Relaxed surfaces of Sc2Te3 (Fddd)

Miller indices refer to the conventional cell with roughly a = 8.2 Å, b = 11.6 Å, c = 24.6 Å. A slab's termination, or an adsorbate's site, needn't be the most stable one. Unless it was free, the lattice is the bulk crystal's, which may come from another functional.

A (001) slab (16 Sc and 24 Te atoms), relaxed in r2SCAN+rVV10 with the first 20 atoms held:
40
Lattice="7.1437 0 0 -2.3742 6.7376 0 0 0 37.5143" pbc="T T F"
Te 5.359 0.003 13.62
Te 0.598 3.366 13.62
Sc -1.781 5.053 13.644
Te 1.8 0.02 15.672
Sc -0.594 1.684 15.662
Te 4.156 3.349 15.672
Sc 1.791 5.053 15.682
Te 0.601 3.371 17.724
Sc -1.781 5.053 17.7
Te 2.981 6.736 17.724
Te 4.173 3.371 19.791
Sc 1.791 5.053 19.814
Te -0.59 6.736 19.791
Te 5.372 0.02 21.842
Te 0.585 3.349 21.842
Sc -1.781 5.053 21.833
Sc 2.978 1.684 21.852
Te 1.787 0.003 23.894
Te 4.17 3.366 23.894
Sc 1.791 5.053 23.871
Te 1.65 0.102 7.355
Te 4.306 3.267 7.355
Sc -0.594 1.684 7.859
Sc 2.978 1.684 9.398
Sc -1.781 5.053 9.414
Te 0.672 3.453 9.593
Te 2.911 6.654 9.593
Te 4.185 3.373 11.526
Te -0.603 6.733 11.526
Sc -0.594 1.684 11.6
Sc 2.978 1.684 25.914
Te 0.614 3.373 25.988
Te 2.969 6.733 25.988
Te 4.244 3.453 27.922
Te -0.661 6.654 27.922
Sc -0.594 1.684 28.117
Sc 1.791 5.053 28.1
Sc 2.978 1.684 29.655
Te 5.222 0.102 30.159
Te 0.734 3.267 30.159

A (010) slab (24 Sc and 36 Te atoms), relaxed in r2SCAN+rVV10 with the first 20 atoms held:
60
Lattice="8.2549 0 0 -4.1275 12.3406 0 0 0 29.4782" pbc="T T F"
Sc 7.223 1.057 13.281
Te 1.056 3.085 13.281
Te 5.135 3.085 13.281
Sc -1.032 5.114 13.281
Te 1.029 7.204 13.281
Te 5.162 7.204 13.282
Sc -1.032 9.246 13.281
Sc 3.096 9.265 13.281
Te -3.098 11.307 13.282
Te 1.035 11.307 13.281
Te 3.098 1.033 16.196
Te 7.22 1.033 16.198
Sc 1.032 3.095 16.197
Sc 5.159 3.075 16.197
Te -1.029 5.137 16.198
Te 3.093 5.137 16.196
Sc 1.032 7.227 16.197
Te -1.056 9.255 16.197
Te 3.12 9.255 16.197
Sc 1.032 11.284 16.197
Te 1.124 7.253 7.039
Te 0.939 11.258 7.039
Te 1.096 3.053 7.426
Te 5.095 3.117 7.426
Te 5.09 7.27 7.391
Te -3.026 11.241 7.391
Sc -0.918 9.198 7.6
Sc 2.982 9.313 7.6
Sc 3.155 1.059 7.67
Sc 3.036 5.111 7.67
Te 7.217 1.02 10.348
Sc 1.014 3.063 10.303
Sc 5.178 3.108 10.303
Te -1.026 5.15 10.348
Sc 5.17 7.203 10.349
Sc -3.106 11.308 10.349
Te -1.005 9.252 10.396
Te 3.068 9.259 10.396
Te 3.105 1.01 10.481
Te 3.087 5.161 10.481
Te 5.168 7.18 18.997
Te -3.105 11.331 18.997
Sc 3.106 1.033 19.129
Te 1.005 3.088 19.082
Te 5.187 3.082 19.082
Sc 3.085 5.137 19.129
Te 1.026 7.19 19.13
Te 1.038 11.321 19.13
Sc 3.077 9.233 19.175
Sc -1.014 9.278 19.175
Sc 5.219 7.229 21.808
Sc -3.155 11.281 21.808
Sc 5.273 3.027 21.878
Sc 0.918 3.143 21.878
Te 3.026 1.1 22.087
Te 3.165 5.071 22.087
Te 3.16 9.224 22.052
Te -1.096 9.287 22.052
Te 7.316 1.083 22.439
Te -1.124 5.088 22.439

A (103) slab (48 Sc and 72 Te atoms), relaxed in r2SCAN+rVV10 with the first 40 atoms held:
120
Lattice="11.6613 0 0 0 17.4818 0 0 0 29.5082" pbc="T T F"
Te 1.458 1.399 13.303
Te 7.288 1.403 13.299
Sc 10.204 1.418 13.317
Sc 1.458 4.318 13.304
Te 4.373 4.294 13.315
Sc 7.288 4.304 13.29
Te 10.204 4.329 13.28
Te 1.457 7.22 13.296
Sc 4.373 7.205 13.277
Te 7.289 7.223 13.292
Te 4.372 10.14 13.303
Te 10.204 10.144 13.299
Sc 7.288 10.159 13.317
Te 1.458 13.035 13.315
Sc 10.204 13.045 13.29
Sc 4.373 13.059 13.304
Te 7.288 13.07 13.28
Sc 1.458 15.946 13.277
Te 4.374 15.96 13.296
Te 10.203 15.964 13.292
Sc 1.458 1.381 16.204
Te 4.373 1.405 16.194
Sc 7.288 1.395 16.218
Te 10.204 1.37 16.228
Te 1.458 4.3 16.205
Te 7.288 4.296 16.209
Sc 10.204 4.281 16.191
Sc 1.458 7.235 16.231
Te 4.374 7.22 16.213
Te 10.203 7.217 16.216
Te 1.458 10.146 16.194
Sc 4.373 10.122 16.204
Te 7.288 10.111 16.228
Sc 10.204 10.136 16.218
Te 4.372 13.041 16.205
Sc 7.288 13.022 16.191
Te 10.204 13.037 16.209
Te 1.457 15.961 16.213
Sc 4.373 15.976 16.231
Te 7.289 15.958 16.216
Te 10.293 4.315 7.045
Te 7.199 13.056 7.045
Te 1.424 1.446 7.126
Te 4.407 10.187 7.126
Te 7.239 1.319 7.401
Te 4.302 4.242 7.442
Te 1.42 7.226 7.442
Te 7.333 7.352 7.438
Te 10.253 10.06 7.401
Te 1.529 12.982 7.442
Te 4.41 15.967 7.442
Te 10.159 16.093 7.438
Sc 10.24 1.482 7.629
Sc 1.433 4.242 7.615
Sc 7.252 10.223 7.629
Sc 4.397 12.982 7.615
Sc 4.241 1.434 7.687
Sc 10.164 7.137 7.712
Sc 1.59 10.175 7.687
Sc 7.328 15.878 7.712
Sc 4.375 4.354 10.34
Sc 7.269 7.239 10.319
Sc 1.456 13.095 10.34
Sc 10.223 15.98 10.319
Sc 7.271 1.407 10.354
Te 10.198 1.436 10.414
Te 1.431 4.316 10.43
Te 7.29 4.319 10.373
Sc 1.477 7.216 10.38
Te 4.366 7.263 10.353
Sc 10.221 10.148 10.354
Te 7.294 10.177 10.414
Te 4.4 13.057 10.43
Te 10.202 13.06 10.373
Te 1.465 16.004 10.353
Sc 4.354 15.957 10.38
Te 4.348 1.393 10.489
Te 10.21 7.22 10.524
Te 1.482 10.133 10.489
Te 7.282 15.961 10.524
Te 4.348 4.307 19.02
Te 7.282 7.22 18.985
Te 1.482 13.047 19.02
Te 10.21 15.961 18.985
Te 1.431 1.383 19.078
Te 7.29 1.38 19.135
Te 10.198 4.263 19.094
Sc 4.354 7.224 19.128
Te 4.4 10.124 19.078
Te 10.202 10.121 19.135
Te 7.294 13.004 19.094
Sc 1.477 15.965 19.128
Sc 4.375 1.345 19.169
Sc 7.271 4.292 19.154
Te 1.465 7.177 19.156
Sc 10.223 7.201 19.189
Sc 1.456 10.086 19.169
Sc 10.221 13.033 19.154
Te 4.366 15.918 19.156
Sc 7.269 15.941 19.189
Sc 4.241 4.265 21.821
Sc 7.328 7.303 21.797
Sc 1.59 13.006 21.821
Sc 10.164 16.044 21.797
Sc 1.433 1.458 21.894
Sc 10.24 4.217 21.879
Sc 4.397 10.198 21.894
Sc 7.252 12.958 21.879
Te 4.302 1.458 22.067
Te 7.239 4.38 22.107
Te 10.159 7.088 22.07
Te 4.41 7.214 22.066
Te 1.529 10.198 22.067
Te 10.253 13.121 22.107
Te 7.333 15.829 22.07
Te 1.42 15.955 22.066
Te 1.424 4.253 22.382
Te 4.407 12.994 22.382
Te 10.293 1.384 22.464
Te 7.199 10.125 22.464

A (001) slab (8 Sc and 12 Te atoms), relaxed in RPBE:
20
Lattice="7.3072 0 0 -2.411 6.898 0 0 0 25.3317" pbc="T T F"
Te 5.302 0.122 7.33
Te 0.8 3.327 7.33
Sc 3.051 1.725 7.933
Sc -0.603 1.725 9.399
Sc 1.845 5.174 9.365
Te 4.308 3.53 9.661
Te -0.618 6.817 9.661
Te 5.467 0.038 11.527
Te 0.635 3.411 11.527
Sc 3.051 1.725 11.749
Sc -0.603 1.725 13.583
Te 1.813 0.038 13.805
Te 4.288 3.411 13.805
Te 0.655 3.53 15.671
Te 3.036 6.817 15.671
Sc 3.051 1.725 15.933
Sc -1.808 5.174 15.967
Sc -0.603 1.725 17.399
Te 1.648 0.122 18.001
Te 4.454 3.327 18.001

A (001) slab with H added as an adsorbate (1 H, 8 Sc and 12 Te atoms), relaxed in RPBE with the first 13 atoms held:
21
Lattice="7.3072 0 0 -2.411 6.898 0 0 0 25.3317" pbc="T T F"
Te 5.302 0.122 6.08
Te 0.8 3.327 6.08
Sc 3.051 1.725 6.683
Sc -0.603 1.725 8.149
Sc 1.845 5.174 8.115
Te 4.308 3.53 8.411
Te -0.618 6.817 8.411
Te 5.467 0.038 10.277
Te 0.635 3.411 10.277
Sc 3.051 1.725 10.499
Sc -0.603 1.725 12.333
Te 1.813 0.038 12.555
Te 4.288 3.411 12.555
Te 0.683 3.543 14.437
Te 3.034 6.835 14.471
Sc 3.039 1.692 14.601
Sc -1.796 5.188 14.593
Sc -0.512 1.7 16.15
H 3.298 2.213 16.672
Te 1.685 0.053 16.774
Te 4.589 3.461 16.947

A (001) slab with H added as an adsorbate (1 H, 8 Sc and 12 Te atoms), relaxed in RPBE with the first 13 atoms held:
21
Lattice="7.3072 0 0 -2.411 6.898 0 0 0 25.3317" pbc="T T F"
Te 5.302 0.122 6.08
Te 0.8 3.327 6.08
Sc 3.051 1.725 6.683
Sc -0.603 1.725 8.149
Sc 1.845 5.174 8.115
Te 4.308 3.53 8.411
Te -0.618 6.817 8.411
Te 5.467 0.038 10.277
Te 0.635 3.411 10.277
Sc 3.051 1.725 10.499
Sc -0.603 1.725 12.333
Te 1.813 0.038 12.555
Te 4.288 3.411 12.555
Te 0.666 3.517 14.471
Te 3.031 6.808 14.456
Sc 3.124 1.77 14.614
Sc 5.464 5.055 14.608
Sc 6.567 1.805 16.171
Te 1.578 0.135 16.66
Te 4.366 3.372 16.814
H -0.227 6.544 18.16

A (001) slab with H added as an adsorbate (1 H, 8 Sc and 12 Te atoms), relaxed in RPBE with the first 13 atoms held:
21
Lattice="7.3072 0 0 -2.411 6.898 0 0 0 25.3317" pbc="T T F"
Te 5.302 0.122 6.08
Te 0.8 3.327 6.08
Sc 3.051 1.725 6.683
Sc -0.603 1.725 8.149
Sc 1.845 5.174 8.115
Te 4.308 3.53 8.411
Te -0.618 6.817 8.411
Te 5.467 0.038 10.277
Te 0.635 3.411 10.277
Sc 3.051 1.725 10.499
Sc -0.603 1.725 12.333
Te 1.813 0.038 12.555
Te 4.288 3.411 12.555
Te 0.679 3.599 14.304
Te 3.072 6.884 14.48
Sc 5.474 5.161 14.639
Sc 3.066 1.773 14.675
Sc -0.444 1.792 16.144
H 1.718 1.813 16.304
Te 4.527 3.331 16.767
Te -0.792 6.778 16.868

A (001) slab with H added as an adsorbate (1 H, 8 Sc and 12 Te atoms), relaxed in RPBE with the first 13 atoms held:
21
Lattice="7.3072 0 0 -2.411 6.898 0 0 0 25.3317" pbc="T T F"
Te 5.302 0.122 6.08
Te 0.8 3.327 6.08
Sc 3.051 1.725 6.683
Sc -0.603 1.725 8.149
Sc 1.845 5.174 8.115
Te 4.308 3.53 8.411
Te -0.618 6.817 8.411
Te 5.467 0.038 10.277
Te 0.635 3.411 10.277
Sc 3.051 1.725 10.499
Sc -0.603 1.725 12.333
Te 1.813 0.038 12.555
Te 4.288 3.411 12.555
Te 0.69 3.576 14.431
Te 2.996 6.771 14.423
H 1.849 5.172 14.568
Sc 3.046 1.724 14.68
Sc 5.498 5.168 14.692
Sc 6.699 1.719 16.168
Te 1.641 0.121 16.753
Te 4.457 3.329 16.754
